Relaxed structures: amorphous SiO2/HfO2 with an oxide layer of 50% Li and 50% Rb

Each slab has the added oxide between SiO2 below and HfO2 above. Learned potentials melted, quenched and relaxed it. DFT then relaxed only its middle, for up to 12 steps.

A slab (Hf24Li4O100Rb4Si24), relaxed in r2SCAN:
156
Lattice="10.5 0 0 0 10.5 0 0 0 29" pbc="T T F"
O 3.506 0.895 5.417
O 6.03 0.002 5.544
O 8.492 1.073 5.645
O 0.724 1.404 5.568
O 3.828 8.836 5.856
Si 4.524 10.298 6.08
Si 2.151 1.126 6.3
Si 9.848 1.529 6.425
O 1.508 7.546 6.418
Si 7.138 0.727 6.49
O 4.62 3.964 6.529
O 7.426 4.479 6.473
O 1.972 4.996 6.626
O 9.909 5.659 6.708
O 9.697 3.078 6.831
Si 2.565 8.672 6.901
O 1.912 10.171 7.022
O 6.497 2.115 7.061
Si 6.124 3.7 7.132
Si 0.924 6.165 7.092
O 2.488 2.455 7.196
Si 3.104 3.962 7.197
Si 8.919 4.444 7.179
O 4.598 0.019 7.718
O 9.974 0.565 7.738
O 7.571 10.186 7.674
O 3.237 8.404 8.375
Si 8.942 10.105 8.556
O 6.092 4.233 8.676
O 3.309 4.565 8.662
O 0.801 6.593 8.661
O 8.658 4.427 8.798
O 9.435 8.549 8.79
Si 4.135 9.627 9.003
Si 7.257 4.885 9.608
Si 0.067 7.71 9.595
O 5.43 8.767 9.572
O 7.071 6.536 9.887
O 8.829 0.335 9.977
O 1.088 8.852 10.119
Si 3.392 4.138 10.246
O 3.322 10.259 10.236
O 4.492 2.982 10.518
Si 6.415 7.933 10.569
O 6.484 1.252 10.714
O 7.025 3.977 10.943
O 3.899 5.518 10.907
O 9.907 6.996 10.862
O 1.951 3.704 10.964
Si 2.326 9.244 11.048
Si 7.706 0.271 11.127
O 7.333 9.157 11.211
Si 5.936 2.716 11.302
O 3.062 7.912 11.576
O 5.578 7.335 11.84
Si 4.081 6.722 11.932
Si 1.161 3.873 12.403
O 1.873 10.067 12.358
O 8.424 0.913 12.45
O 0.421 5.298 12.508
Si 10.045 6.715 12.457
O 0.134 2.596 12.789
O 5.778 2.656 12.849
O 0.447 7.97 13.119
O 8.727 6.569 13.27
Si 9.612 1.442 13.421
O 3.927 6.139 13.425
O 2.334 3.907 13.545
Si 0.99 9.418 13.572
Rb 6.691 4.999 13.653
Rb 3.643 1.42 13.792
O 10.368 0.066 13.867
Si 3.106 5.086 14.424
O 8.946 1.989 14.84
O 1.903 9.375 14.904
O 4.316 4.316 15.217
O 2.167 5.95 15.321
Rb 9.871 6.154 15.631
O 5.568 1.926 15.698
Hf 7.344 1.463 16.1
Li 10.402 2.6 16.122
Rb 4.579 7.579 16.171
O 1.379 1.411 16.489
Hf 1.596 9.861 16.806
Hf 5.008 3.54 16.903
Li 1.762 5.862 17.044
O 0.968 7.909 17.198
O 7.367 10.363 17.217
O 0.603 4.299 17.317
Li 8.576 8.965 17.274
O 7.182 2.862 17.444
O 6.181 5.242 17.418
O 3.279 4.449 17.659
O 3.361 9.72 17.696
O 3.865 2.055 17.916
O 10.306 9.953 17.896
Hf 1.888 2.689 17.962
O 7.056 7.96 18.354
O 10.368 2.462 18.703
O 9.37 6.327 18.798
Hf 6.683 6.175 19.031
Hf 0.229 7.894 19.028
Hf 3.814 0.412 19.23
Hf 10.393 4.607 19.181
O 1.607 6.286 19.236
O 1.885 1.084 19.325
O 5.766 1.085 19.278
Hf 7.015 9.874 19.262
Hf 7.03 2.641 19.437
Hf 3.337 5.262 19.449
O 4.765 6.636 19.352
Hf 10.308 0.64 19.502
O 8.32 1.097 19.592
Li 3.562 8.137 19.618
O 5.361 3.908 19.797
O 1.803 3.818 19.874
O 8.532 3.976 19.88
O 1.664 8.993 19.919
O 8.945 9.106 19.873
O 5.105 9.285 19.887
O 3.463 5.207 21.5
O 6.967 5.206 21.496
O 10.478 5.206 21.5
O 3.471 10.455 21.508
O 6.975 10.456 21.51
O 10.476 10.457 21.504
O 3.474 2.679 21.701
O 6.979 2.681 21.698
O 10.477 2.68 21.703
O 3.47 7.93 21.702
O 6.972 7.93 21.693
O 10.471 7.931 21.696
Hf 1.725 3.797 21.989
Hf 5.224 3.796 21.982
Hf 8.728 3.795 21.985
Hf 1.721 9.048 21.989
Hf 5.222 9.047 21.992
Hf 8.723 9.048 21.988
Hf 3.476 1.21 23.092
Hf 6.977 1.213 23.092
Hf 10.477 1.208 23.092
Hf 3.468 6.458 23.086
Hf 6.97 6.46 23.081
Hf 10.471 6.462 23.085
O 1.727 2.359 23.519
O 5.228 2.36 23.512
O 8.726 2.36 23.519
O 1.721 5.168 23.462
O 5.218 5.167 23.451
O 8.721 5.169 23.452
O 1.717 7.61 23.515
O 5.223 7.607 23.514
O 8.718 7.61 23.513
O 1.723 10.417 23.464
O 5.225 10.418 23.465
O 8.73 10.417 23.462

A slab (Hf24Li4O100Rb4Si24), relaxed in r2SCAN:
156
Lattice="10.5 0 0 0 10.5 0 0 0 28" pbc="T T F"
O 4.682 3.587 5.071
O 5.248 6.187 5.148
O 3.889 1.062 5.155
O 7.399 4.626 5.183
O 4.439 8.883 5.245
O 2.062 2.992 5.507
O 0.279 1.008 5.587
Si 5.783 4.693 5.566
Si 3.622 2.554 5.794
O 9.86 3.636 5.759
O 8.658 9.953 5.843
O 9.553 6.292 5.917
Si 5.192 7.603 5.943
Si 4.602 10.347 5.952
O 6.201 0.14 6.12
Si 0.587 2.57 6.079
Si 8.778 4.847 6.083
O 6.732 8.081 6.22
O 0.325 8.695 6.354
Si 10.162 10.208 6.385
Si 7.301 9.563 6.622
Si 10.303 7.266 7.008
O 5.727 4.439 7.158
O 4.367 7.405 7.313
O 3.867 2.398 7.413
O 4.069 10.345 7.497
O 8.222 4.952 7.63
O 1.017 6.368 7.624
O 0.714 2.523 7.695
O 10.142 0.188 7.939
O 7.586 9.566 8.225
Si 6.739 4.906 8.316
O 9.318 7.638 8.252
Si 4.22 1.172 8.439
O 5.896 1.389 8.551
Si 10.347 1.604 8.706
Si 4.479 6.776 8.786
O 3.289 5.718 8.896
O 6.019 6.2 8.944
O 8.633 1.982 9.04
Si 1.646 5.819 9.088
Si 8.51 8.672 9.207
Si 7.045 2.142 9.447
O 6.772 3.766 9.462
O 1.184 4.404 9.568
O 3.767 1.466 9.979
Li 1.992 2.805 9.987
O 0.606 1.602 10.07
O 4.422 7.741 10.055
O 1.433 6.911 10.313
O 9.154 9.712 10.334
O 7.957 7.732 10.434
Li 10.242 4.017 10.559
O 6.413 1.725 10.952
O 5.043 9.994 10.99
Li 0.012 0.288 11.175
Si 4.922 1.085 11.176
Si 4.069 8.745 11.238
O 2.464 9.075 11.198
O 9.302 5.311 11.462
Si 1.373 7.867 11.602
Si 8.797 8.617 11.61
Rb 6.47 5.76 11.691
O 10.362 8.249 11.952
O 4.367 1.416 12.641
O 10.408 3.261 12.599
O 4.451 8.107 12.713
O 9.937 0.62 12.834
Si 9.334 4.501 12.802
O 7.887 8.797 12.865
O 1.859 1.707 13.136
O 1.992 7.465 13.086
O 7.831 3.967 13.244
Si 0.232 1.843 13.408
Si 3.188 1.066 13.792
Rb 7.444 1.072 13.775
Si 3.222 8.311 13.842
Li 6.716 7.969 13.937
O 3.026 9.93 13.908
O 9.725 5.256 14.228
Rb 2.063 4.575 14.516
O 10.467 2.139 14.987
O 3.576 1.795 15.138
Hf 7.955 4.806 15.109
O 6.912 6.539 15.095
O 3.487 7.659 15.253
Rb 10.373 7.714 15.605
O 7.644 3.051 15.935
Hf 0.132 1.884 16.946
O 1.791 3.178 16.913
O 8.557 5.636 16.894
O 1.702 0.584 16.974
O 5.256 0.586 17.016
O 5.146 5.734 17.029
O 1.929 5.96 16.984
O 8.751 0.894 17.1
O 5.164 3.074 17.113
Hf 6.921 6.984 17.138
Hf 3.447 1.986 17.218
Hf 3.599 7.051 17.262
Hf 6.861 1.938 17.378
O 8.011 8.593 17.38
O 5.401 8.237 17.539
O 10.195 3.438 18.169
O 0.04 8.848 18.215
O 3.155 8.73 18.317
Hf 1.639 4.652 18.443
Hf 8.863 9.949 18.521
Hf 5.146 4.474 18.603
Hf 1.587 9.927 18.621
Hf 5.041 9.896 18.554
O 7.093 3.387 18.748
Hf 8.775 4.723 18.661
O 3.374 3.455 18.776
O 6.918 0.43 19.015
O 3.473 0.727 18.996
O 0.005 0.81 19.047
O 6.971 6.019 19.008
O 10.459 5.805 19.121
O 3.511 5.968 19.061
O 1.706 4.769 20.706
O 5.205 4.769 20.705
O 8.7 4.77 20.708
O 1.716 10.019 20.702
O 5.217 10.018 20.706
O 8.711 10.021 20.702
O 1.709 2.048 20.895
O 5.21 2.047 20.902
O 8.709 2.051 20.899
O 1.71 7.297 20.899
O 5.212 7.298 20.902
O 8.711 7.298 20.9
Hf 3.459 0.934 21.185
Hf 6.96 0.934 21.189
Hf 10.459 0.936 21.181
Hf 3.46 6.185 21.186
Hf 6.959 6.183 21.19
Hf 10.459 6.184 21.188
Hf 1.706 3.52 22.289
Hf 5.206 3.522 22.291
Hf 8.706 3.521 22.292
Hf 1.713 8.772 22.287
Hf 5.214 8.771 22.292
Hf 8.713 8.771 22.289
O 3.454 2.376 22.711
O 6.958 2.374 22.716
O 10.459 2.373 22.712
O 3.455 4.819 22.663
O 6.95 4.816 22.666
O 10.452 4.816 22.662
O 3.462 7.628 22.711
O 6.964 7.624 22.717
O 10.463 7.625 22.716
O 3.464 10.07 22.663
O 6.965 10.067 22.665
O 10.462 10.067 22.654

A slab (Hf24Li4O100Rb4Si24), relaxed in r2SCAN:
156
Lattice="10.5 0 0 0 10.5 0 0 0 28" pbc="T T F"
O 6.951 3.549 5.024
O 6.337 0.711 5.094
O 8.089 6.135 5.349
O 4.456 2.57 5.394
O 9.718 8.455 5.406
Si 6.037 2.273 5.535
O 7.079 8.586 5.576
O 1.895 8.942 5.558
O 0.237 0.528 5.701
Si 8.378 7.651 5.941
O 2.039 2.406 6.031
Si 7.242 4.876 5.996
Si 0.393 9.435 6
Si 6.135 9.835 6.015
O 3.613 6.975 6.085
O 4.548 9.423 6.065
O 5.799 5.492 6.39
Si 3.227 8.515 6.413
O 9.952 2.892 6.522
Si 0.662 1.818 6.607
Si 3.451 2.865 6.65
O 3.433 4.455 6.932
Si 4.321 5.8 6.956
O 6.229 2.314 7.133
O 8.01 4.345 7.341
O 8.595 7.397 7.529
O 6.647 10.227 7.512
O 0.296 9.447 7.613
Si 8.977 3.139 7.804
O 2.76 8.645 7.987
Si 6.831 1.205 8.134
O 3.767 2.085 8.067
O 0.946 1.65 8.218
O 8.358 1.677 8.236
O 4.397 6.359 8.452
Si 1.286 8.733 8.674
O 0.512 7.299 8.851
Si 9.34 7.425 9
O 9.805 3.389 9.19
O 6.037 1.439 9.508
Si 4.351 1.599 9.516
Li 4.287 9.051 9.456
Si 0.414 2.253 9.607
O 9.002 8.819 9.8
O 3.886 0.206 10.015
Si 4.017 6.127 10.002
O 8.793 6.24 9.951
O 2.745 5.16 10.145
O 1.464 9.466 10.058
O 4.09 2.876 10.479
O 1.455 3.013 10.53
O 0.003 1.033 10.589
O 5.921 8.626 10.614
O 5.267 5.354 10.678
O 3.686 7.498 10.82
Li 6.258 10.411 10.826
Si 2.804 3.74 10.909
Si 0.893 10.342 11.292
Si 8.747 9.13 11.406
Si 8.79 6.183 11.605
Si 4.933 8.162 11.744
O 7.842 10.351 11.827
O 7.455 5.317 12.093
O 8.409 7.702 12.139
O 10.284 9.426 12.057
O 2.148 0.168 12.235
Si 5.862 5.408 12.175
Rb 8.939 2.894 12.263
O 10.027 5.514 12.257
O 2.886 3.896 12.528
O 5.378 6.888 12.746
O 4.453 9.412 12.688
Si 3.465 0.152 13.147
O 4.244 1.626 13.058
O 5.402 4.112 13.071
Si 4.059 3.221 13.464
O 0.211 1.395 13.636
Li 9.748 10.218 13.778
Rb 6.678 0.828 14.229
Rb 1.225 5.541 14.268
O 3.26 10.395 14.722
Rb 7.38 7.028 14.87
O 3.708 3.395 15.006
O 9.03 3.169 15.289
Hf 10.458 1.734 15.448
O 9.1 0.109 15.479
O 1.415 2.763 16.58
O 1.093 0.364 16.708
Hf 3.005 10.25 16.654
O 4.489 5.458 16.808
O 1.973 8.415 16.829
O 7.19 5.139 16.916
O 6.943 1.699 16.95
Hf 3.209 3.666 16.956
O 2.014 5.395 16.967
O 7.329 8.819 16.963
Hf 8.239 3.432 17.081
O 4.468 8.858 17.239
Hf 8.304 0.038 17.312
O 4.001 1.381 17.39
Hf 3.365 7.016 17.464
O 9.527 1.842 17.69
Li 8.566 6.254 17.914
O 9.589 4.477 18.058
O 10.191 7.051 18.079
Hf 0.894 1.625 18.384
Hf 5.862 5.227 18.428
Hf 5.688 1.837 18.527
O 4.596 3.574 18.489
Hf 0.717 5.339 18.52
Hf 6.085 8.522 18.495
Hf 0.7 8.699 18.465
O 9.715 9.959 18.561
O 1.851 3.432 18.939
O 4.75 6.926 18.88
O 6.783 10.48 18.943
O 7.07 3.397 18.96
O 7.226 6.891 19.004
O 2.062 7.001 19.044
O 2.031 10.426 18.963
O 0.744 1.688 20.625
O 5.993 1.689 20.632
O 0.744 5.189 20.627
O 5.994 5.188 20.633
O 0.745 8.688 20.627
O 5.995 8.688 20.632
O 3.272 1.683 20.827
O 8.52 1.684 20.828
O 3.272 5.184 20.826
O 8.521 5.184 20.827
O 3.273 8.684 20.824
O 8.522 8.683 20.828
Hf 2.159 3.434 21.11
Hf 7.408 3.434 21.116
Hf 2.159 6.933 21.11
Hf 7.408 6.934 21.116
Hf 2.16 10.433 21.111
Hf 7.409 10.432 21.116
Hf 4.745 1.682 22.217
Hf 9.997 1.683 22.211
Hf 4.744 5.183 22.216
Hf 9.996 5.183 22.212
Hf 4.744 8.682 22.215
Hf 9.997 8.682 22.214
O 0.791 3.435 22.582
O 3.599 3.434 22.638
O 6.04 3.435 22.59
O 8.851 3.434 22.638
O 0.792 6.936 22.584
O 3.599 6.933 22.637
O 6.04 6.936 22.59
O 8.851 6.933 22.641
O 0.791 10.437 22.584
O 3.6 10.433 22.639
O 6.04 10.435 22.588
O 8.852 10.433 22.639

A slab (Hf24Li4O100Rb4Si24), relaxed in r2SCAN:
156
Lattice="10.5 0 0 0 10.5 0 0 0 28" pbc="T T F"
O 7.549 8.555 5.028
O 9.002 6.321 5.209
O 10.416 8.448 5.164
O 5.518 10.246 5.372
O 6.22 2.295 5.559
Si 8.935 7.883 5.569
O 3.552 1.296 5.669
O 8.865 1.651 5.752
O 2.024 6.709 5.821
O 2.268 9.375 5.781
O 0.997 1.225 5.898
Si 5.123 1.172 6.049
O 8.237 4.099 6.019
O 0.493 4.634 5.967
Si 1.264 8.144 6.068
Si 6.49 9.203 6.106
Si 9.44 5.14 6.237
Si 2.34 0.419 6.303
Si 7.66 2.62 6.271
Si 10.136 1.412 6.722
Si 1.809 5.321 6.688
O 3.163 4.462 6.99
O 5.609 8.139 6.962
O 8.773 8.165 7.177
O 7.305 10.165 7.155
O 9.89 0.076 7.601
O 0.75 8.021 7.617
O 5.156 1.197 7.687
O 9.471 5.821 7.715
O 10.246 2.674 7.751
O 2.434 0.303 7.913
O 7.465 2.416 7.875
Si 8.641 9.618 7.879
O 1.423 5.681 8.241
O 5.323 3.706 8.387
Si 4.047 4.688 8.382
O 4.529 6.225 8.393
Si 0.167 6.698 8.413
Si 5.025 7.752 8.438
Si 6.013 2.256 8.584
O 3.753 8.69 8.854
Si 2.968 10.045 9.269
Si 10.191 2.653 9.41
O 6.209 7.918 9.531
O 8.403 9.412 9.467
O 1.291 2.726 9.847
O 9.6 4.121 9.846
O 3.293 4.437 9.796
O 4.052 0.47 10.049
O 10.262 6.765 9.971
O 9.467 1.473 10.116
O 6.206 1.865 10.125
Si 7.221 8.804 10.424
O 1.855 9.709 10.389
Li 10.224 10.347 10.41
Si 2.127 3.783 10.699
Si 10.072 5.327 10.774
Si 5.352 0.744 10.931
O 6.333 9.972 11.158
O 1.106 4.958 11.307
O 7.961 7.967 11.547
O 8.859 5.503 11.857
O 2.856 3.097 11.964
Si 1.615 9.718 12.113
O 0.082 10.037 12.182
O 4.934 1.449 12.328
Li 2.065 6.53 12.466
Si 8.689 6.979 12.611
O 2.54 0.505 12.68
Rb 8.755 1.071 12.885
Si 3.398 1.846 12.867
O 2.189 8.414 12.889
O 10.19 7.286 13.027
Rb 6.622 3.822 13.24
O 7.649 6.92 13.86
O 2.156 5.949 14.207
O 3.538 2.43 14.349
Rb 4.531 9.524 14.336
Li 2.345 4.141 14.788
Hf 0.771 7.224 14.758
O 6.038 1.569 15.037
O 7.449 9.764 14.97
O 10.038 8.872 15.403
O 9.728 6.215 15.493
Hf 8.152 7.975 15.566
Si 7.264 0.747 15.713
O 8.704 1.527 15.767
Rb 4.45 5.982 16.227
Hf 4.407 2.258 16.329
O 2.937 3.691 16.496
O 3.883 0.372 16.78
O 6.599 7.567 16.777
O 1.278 7.379 16.935
O 1.127 0.4 17.024
O 5.817 3.595 16.955
O 0.305 3.849 17.11
O 6.666 0.343 17.176
Hf 0.054 9.19 17.35
Hf 10.052 1.908 17.409
Hf 10.067 5.705 17.444
O 9.031 7.733 17.629
Li 5.215 9.544 17.637
O 9.234 0.012 18.014
O 8.281 5.304 18.122
Hf 2.646 0.334 18.424
O 8.432 2.435 18.437
Hf 2.184 3.789 18.354
O 3.488 8.922 18.447
O 3.422 2.204 18.488
O 3.146 5.563 18.544
Hf 6.857 3.826 18.581
Hf 7.251 7.23 18.638
Hf 7.515 0.549 18.941
Hf 2.361 7.33 18.884
O 0.824 2.109 19.02
O 6.016 5.679 19.106
O 0.681 5.766 19.09
O 0.974 9.036 19.121
O 6.564 9.112 19.143
O 6.088 2.025 19.208
O 4.224 0.361 20.728
O 9.474 0.36 20.72
O 4.219 3.864 20.73
O 9.471 3.868 20.72
O 4.22 7.361 20.729
O 9.471 7.36 20.72
O 1.501 0.356 20.919
O 6.748 0.359 20.921
O 1.498 3.856 20.922
O 6.745 3.86 20.925
O 1.499 7.356 20.924
O 6.747 7.359 20.925
Hf 0.389 2.105 21.204
Hf 5.636 2.108 21.213
Hf 0.385 5.606 21.207
Hf 5.633 5.61 21.215
Hf 0.388 9.105 21.204
Hf 5.637 9.109 21.213
Hf 2.971 0.355 22.311
Hf 8.225 0.357 22.305
Hf 2.969 3.855 22.314
Hf 8.223 3.859 22.307
Hf 2.97 7.355 22.314
Hf 8.224 7.357 22.308
O 1.824 2.104 22.735
O 4.266 2.109 22.685
O 7.079 2.108 22.735
O 9.518 2.111 22.674
O 1.823 5.604 22.737
O 4.264 5.61 22.688
O 7.077 5.609 22.738
O 9.517 5.611 22.681
O 1.824 9.107 22.735
O 4.266 9.108 22.685
O 7.078 9.11 22.736
O 9.519 9.107 22.676

A slab (Hf24Li4O100Rb4Si24), relaxed in r2SCAN:
156
Lattice="10.5 0 0 0 10.5 0 0 0 28" pbc="T T F"
O 5.884 4.93 5.047
O 6.747 2.186 5.133
O 7.482 9.965 5.199
O 4.007 6.961 5.331
O 6.456 7.503 5.345
O 4.28 2.982 5.496
O 2.08 8.963 5.539
O 2.395 1.121 5.615
Si 5.82 3.424 5.703
O 1.711 3.65 5.699
O 1.597 6.34 5.668
Si 5.43 6.338 5.774
Si 7.099 0.85 5.999
Si 2.645 7.499 6.021
Si 7.484 8.54 6.011
Si 2.865 2.581 6.136
O 9.919 5.189 6.118
O 8.898 7.745 6.058
Si 1.023 4.974 6.31
Si 1.762 10.338 6.37
O 0.201 0.15 6.699
O 5.765 0.5 6.899
Si 9.241 6.435 6.948
O 8.332 1.097 7.019
O 6.34 3.605 7.243
O 5.428 6.012 7.389
O 7.943 5.783 7.639
O 2.886 7.628 7.625
O 7.07 8.876 7.559
O 3.097 2.569 7.735
Si 9.657 0.679 7.83
O 2.472 10.2 7.813
O 1.308 4.886 7.912
Si 6.574 5.019 8.026
O 10.321 6.966 8.069
Si 6.027 9.979 8.15
Si 3.154 8.936 8.547
O 10.076 2.051 8.624
O 4.735 9.194 8.677
Si 0.491 5.71 9.034
O 9.391 10.329 9.213
Si 3.181 2.676 9.336
O 6.427 0.306 9.487
O 6.579 4.844 9.598
O 10.09 4.479 9.713
O 4.13 3.916 9.815
O 3.973 1.352 9.881
Si 0.089 2.91 9.862
O 1.724 2.853 10.008
O 2.508 8.786 9.999
O 1.416 6.274 10.184
Si 5.446 1.1 10.527
Si 5.569 4.027 10.561
Si 9.595 0.359 10.832
O 6.158 2.535 10.823
O 9.94 2.003 11.039
O 0.476 10.071 11.233
Rb 6.925 8.23 11.323
Si 1.778 9.154 11.404
O 8.383 0.062 11.791
Si 1.675 6.229 11.816
O 5.312 0.348 11.939
O 5.595 4.895 11.896
O 3.284 6.035 12.067
O 1.344 7.803 12.201
O 2.846 9.95 12.289
O 0.858 5.139 12.598
Li 7.387 1.417 12.798
Si 4.321 5.104 12.914
Li 1.759 3.462 12.955
Si 4.241 10.219 13.055
O 3.707 3.678 13.319
Rb 8.597 4.843 13.331
O 4.953 8.895 13.561
O 7.482 7.43 13.841
O 3.86 0.77 14.203
O 6.356 2.581 14.232
O 4.875 5.841 14.213
O 1.362 2.362 14.309
Rb 9.652 9.284 14.347
O 9.143 2.292 14.712
Hf 5.809 7.495 14.756
Hf 4.456 2.533 14.976
Li 2.084 0.814 15.131
Rb 2.037 5.634 15.323
Si 0.151 2.365 15.354
Hf 7.456 2.289 15.893
O 0.405 0.972 16.205
O 0.255 3.676 16.349
O 4.473 7.97 16.303
O 3.711 3.706 16.4
O 7.782 4.173 16.418
O 7.986 0.383 16.474
O 5.532 1.605 16.463
O 6.807 7.306 16.576
O 9.338 7.57 16.742
O 1.549 7.807 16.751
O 2.806 0.4 16.897
Li 7.961 8.847 16.861
Hf 8.204 5.928 17.218
Hf 3.094 9.006 17.218
Hf 1.062 0.701 18.114
Hf 0.217 7.75 18.166
O 10.018 9.684 18.221
Hf 3.637 4.151 18.345
O 4.484 5.934 18.343
Hf 5.628 7.5 18.282
Hf 8.486 0.483 18.38
Hf 5.284 0.867 18.385
O 9.842 2.017 18.434
Hf 0.27 3.909 18.355
O 9.849 5.721 18.389
O 4.597 9.341 18.528
O 1.897 5.208 18.601
O 7.061 1.906 18.693
O 1.822 2.504 18.74
O 7.13 6.095 18.816
O 1.838 9.296 18.829
O 7.214 9.377 18.753
O 4.321 2.362 18.93
O 0.559 0.555 20.431
O 5.81 0.552 20.433
O 0.555 4.043 20.441
O 5.806 4.042 20.435
O 0.557 7.541 20.431
O 5.808 7.543 20.429
O 3.083 0.545 20.622
O 8.334 0.549 20.629
O 3.08 4.041 20.635
O 8.331 4.046 20.638
O 3.079 7.539 20.619
O 8.331 7.547 20.626
Hf 1.964 2.292 20.921
Hf 7.215 2.296 20.923
Hf 1.963 5.79 20.92
Hf 7.215 5.795 20.918
Hf 1.968 9.293 20.908
Hf 7.218 9.297 20.916
Hf 4.549 0.542 22.012
Hf 9.803 0.546 22.016
Hf 4.551 4.04 22.018
Hf 9.799 4.045 22.024
Hf 4.548 7.54 22.008
Hf 9.8 7.545 22.013
O 0.591 2.292 22.395
O 3.4 2.288 22.447
O 5.839 2.294 22.392
O 0.59 5.797 22.392
O 3.401 5.795 22.444
O 5.839 5.794 22.384
O 8.65 5.8 22.446
O 0.591 9.297 22.375
O 3.401 9.29 22.433
O 5.839 9.293 22.38
O 8.652 9.296 22.444
O 8.652 2.295 22.452

A slab (Hf24Li4O100Rb4Si24), relaxed in r2SCAN:
156
Lattice="10.5 0 0 0 10.5 0 0 0 29" pbc="T T F"
O 0.84 8.941 5.392
O 9.098 7.178 5.634
O 5.346 7.885 5.711
O 3.725 9.862 5.655
O 6.382 10.398 5.846
O 8.989 4.465 5.896
O 1.665 0.791 5.959
O 8.192 1.866 6.052
O 2.261 3.598 6.123
O 4.191 5.452 6.087
O 6.791 5.821 6.112
Si 2.143 9.735 6.096
Si 9.937 8.491 6.171
Si 5.168 9.394 6.279
O 8.937 9.77 6.261
Si 8.383 5.905 6.381
Si 5.375 6.476 6.51
Si 7.77 0.373 6.56
Si 1.586 2.216 6.721
Si 9.028 3.075 6.748
O 0.037 2.566 6.927
Si 2.922 4.879 6.915
O 1.899 6.135 7.154
O 2.336 8.826 7.457
O 10.449 7.977 7.625
Si 1.474 7.513 7.934
O 5.347 9.317 7.907
O 8.534 5.994 8.006
O 2.355 1.893 8.107
O 5.153 6.781 8.107
O 7.542 0.557 8.155
O 8.458 3.424 8.246
O 3.437 4.273 8.346
Si 5.214 8.133 9.022
Si 8.52 4.809 9.117
Si 2.932 2.97 9.161
O 1.521 7.338 9.54
Si 7.207 10.22 9.549
O 6.721 8.617 9.642
O 4.136 2.285 9.994
O 9.857 4.951 9.998
O 7.255 4.948 10.126
O 5.959 0.501 10.187
O 1.799 3.321 10.241
O 4.119 8.098 10.156
O 8.465 10.497 10.51
O 0.204 9.328 10.782
Si 4.716 1.129 10.939
Si 0.98 7.94 10.949
O 0.078 1.537 11.165
O 3.662 10.428 11.308
Si 9.829 0.085 11.414
Si 3.702 8.827 11.542
Si 1.173 2.694 11.621
Si 10.053 5.266 11.57
Si 7.119 5.261 11.72
O 0.19 6.754 11.748
O 6.479 6.727 11.948
O 2.246 8.259 11.924
O 0.409 4.077 12.225
O 8.624 5.279 12.346
O 5.255 1.656 12.363
O 6.252 4.088 12.404
O 2.129 2.264 12.787
O 4.639 8.411 12.773
O 9.468 10.399 12.944
Si 5.995 7.605 13.249
Li 7.63 10.466 13.226
Si 5.967 2.766 13.301
O 6.955 8.729 13.847
O 7.266 2.113 14.041
Rb 10.011 2.384 14.339
O 5.539 6.411 14.286
Rb 2.972 4.812 14.363
Rb 3.373 0.631 14.464
O 5.003 3.031 14.579
Rb 9.633 8.454 14.843
Li 6.376 9.265 15.614
O 6.994 4.675 15.835
Si 6.003 5.988 15.817
Hf 6.504 2.629 15.996
O 5.994 0.604 16.252
O 9.997 0.726 16.369
O 6.404 7.497 16.383
O 4.752 5.479 16.711
Li 8.272 0.335 16.997
O 5.228 2.77 17.593
O 7.639 2.11 17.745
Hf 0.355 0.599 18.042
O 1.367 2.383 18.056
O 1.77 6.235 18.078
O 9.697 6.267 18.077
O 9.697 9.25 18.101
O 1.75 9.538 18.066
O 7.134 9.602 18.117
Hf 5.699 0.719 18.318
O 6.999 5.974 18.347
Hf 5.97 7.806 18.366
Li 0.361 4.588 18.463
Hf 5.452 4.609 18.474
Hf 0.422 7.725 18.611
O 4.609 9.34 18.552
O 4.598 6.551 19.187
O 3.943 1.086 19.327
O 9.412 0.867 19.526
O 3.842 4.104 19.476
Hf 2.518 2.56 19.643
O 9.34 4.11 19.57
Hf 8.489 5.941 19.638
Hf 8.197 2.53 19.663
Hf 2.787 5.897 19.691
Hf 8.416 9.486 19.706
Hf 2.942 9.742 19.651
O 6.803 0.814 20.097
O 6.739 4.065 20.072
O 1.889 7.841 20.149
O 6.99 7.891 20.119
O 1.583 0.714 20.178
O 1.494 4.308 20.198
O 9.581 7.746 20.153
O 2.788 2.518 21.811
O 8.037 2.529 21.803
O 2.79 6.024 21.81
O 8.04 6.015 21.803
O 2.786 9.52 21.811
O 8.035 9.517 21.802
O 0.263 2.522 21.997
O 5.511 2.522 21.997
O 0.266 6.023 22.002
O 5.513 6.021 21.995
O 0.26 9.522 21.997
O 5.509 9.522 21.998
Hf 1.38 0.771 22.293
Hf 6.626 0.772 22.286
Hf 1.382 4.271 22.293
Hf 6.634 4.271 22.288
Hf 1.382 7.773 22.295
Hf 6.629 7.772 22.285
Hf 4.048 2.52 23.393
Hf 9.295 2.521 23.387
Hf 4.05 6.02 23.391
Hf 9.295 6.019 23.389
Hf 4.045 9.52 23.394
Hf 9.293 9.52 23.386
O 2.754 0.77 23.765
O 5.196 0.771 23.818
O 8.003 0.773 23.751
O 10.443 0.771 23.815
O 2.759 4.273 23.763
O 5.201 4.27 23.816
O 8.006 4.273 23.764
O 10.448 4.269 23.817
O 2.756 7.773 23.767
O 5.199 7.77 23.814
O 8.004 7.769 23.755
O 10.445 7.772 23.818
